Relaxed structures from a DFT study of H2O adsorbed on bare β-Ga2O3(010)

They can include metastable forms and reference structures, such as a clean host or a free molecule. Learned potentials proposed many of the starting structures, and made any amorphous part.

A slab (Ga48H2O73), relaxed in r2SCAN+rVV10 with the first 40 atoms held:
123
Lattice="11.595 0 0 -2.9132 11.8541 0 0 0 25" pbc="T T F"
O 1.456 0.069 5.014
O 7.253 0.069 5.014
O 1.499 3.641 5.036
O 7.296 3.641 5.036
O 4.134 3.983 5
O 9.931 3.983 5
O -1.263 7.878 5.001
O 4.535 7.878 5.001
O 1.372 8.219 5.035
O 7.17 8.219 5.035
O 1.415 11.791 5.014
O 7.213 11.791 5.014
Ga 1.415 1.8 5.404
Ga 7.213 1.8 5.404
Ga -0.049 4.481 5.366
Ga 5.748 4.481 5.366
Ga 2.92 7.38 5.366
Ga 8.718 7.38 5.366
Ga 1.456 10.06 5.404
Ga 7.253 10.06 5.404
Ga 4.34 0.983 6.488
Ga 10.137 0.983 6.488
Ga 3.006 4.064 6.47
Ga 8.803 4.064 6.47
Ga -0.135 7.796 6.471
Ga 5.663 7.796 6.471
Ga -1.469 10.877 6.488
Ga 4.329 10.877 6.488
O 0.099 5.854 6.574
O 5.896 5.854 6.574
O 2.772 6.006 6.574
O 8.57 6.006 6.574
O 0.068 2.008 6.723
O 5.866 2.008 6.723
O 2.818 2.07 6.684
O 8.616 2.07 6.684
O 0.053 9.79 6.684
O 5.85 9.79 6.684
O 2.803 9.852 6.723
O 8.6 9.852 6.723
O 4.297 0.014 8.11
O 7.295 -0.001 8.084
O 1.552 3.878 8.129
O 7.354 3.885 8.124
O 4.177 4.078 8.053
O 9.979 4.075 8.061
O -1.32 7.789 8.06
O 4.481 7.797 8.064
O 1.302 7.985 8.127
O 7.103 7.984 8.128
O -1.416 11.848 8.086
O 7.176 11.853 8.087
Ga 7.127 1.911 8.243
Ga 0.003 4.923 8.198
Ga 5.797 4.923 8.196
Ga 2.86 6.948 8.191
Ga 8.654 6.937 8.193
Ga 7.342 9.95 8.238
Ga 1.544 9.963 8.232
Ga 1.329 1.904 8.252
Ga 2.99 4.025 9.546
Ga -0.141 7.822 9.548
Ga 10.118 1.012 9.598
Ga 8.794 4.017 9.554
Ga 5.658 7.837 9.559
Ga -1.453 10.85 9.598
Ga 4.343 10.858 9.595
Ga 4.32 1.021 9.652
O 5.948 1.854 9.726
O 2.762 2.045 9.665
O 8.57 2.052 9.652
O 0.03 5.925 9.721
O 2.817 5.942 9.698
O 5.832 5.94 9.707
O 8.64 5.934 9.709
O 0.104 9.791 9.678
O 5.895 9.806 9.685
O 2.744 9.96 9.725
O 8.526 9.987 9.73
O 0.154 1.831 9.75
O 4.253 3.962 11.018
O 1.514 3.845 11.111
O 7.313 3.868 11.091
O 10.058 3.911 11.079
O -1.392 7.954 11.09
O 1.375 7.996 11.149
O 4.384 7.957 11.113
O 7.147 7.99 11.109
O 4.24 0.027 11.22
O 9.999 0.068 11.216
O -1.357 11.736 11.235
O 4.404 11.759 11.235
Ga 7.042 1.881 11.343
Ga -0.001 4.92 11.317
Ga 5.784 4.934 11.3
Ga 2.885 6.866 11.319
Ga 8.677 6.908 11.307
Ga 1.525 9.972 11.253
Ga 7.334 9.988 11.305
Ga 1.349 1.845 11.352
Ga 10.151 1.458 12.41
Ga 2.958 4.066 12.377
Ga 8.701 4.127 12.387
Ga -0.042 7.699 12.405
Ga 5.763 7.699 12.402
Ga -1.535 10.318 12.385
Ga 4.3 10.348 12.386
Ga 4.341 1.194 12.689
O 5.89 2.025 12.737
O 2.837 2.24 12.72
O 0.177 1.919 12.793
O 8.601 2.289 12.759
O 2.876 5.805 12.779
O 8.67 5.86 12.778
O -0.005 5.973 12.787
O 5.8 5.972 12.782
O 0.018 9.528 12.829
O 5.822 9.53 12.804
O 8.44 9.874 12.786
O 2.639 9.969 12.823
H 1.982 10.889 13.634
O 1.464 11.72 14.1
H 0.634 11.366 14.434
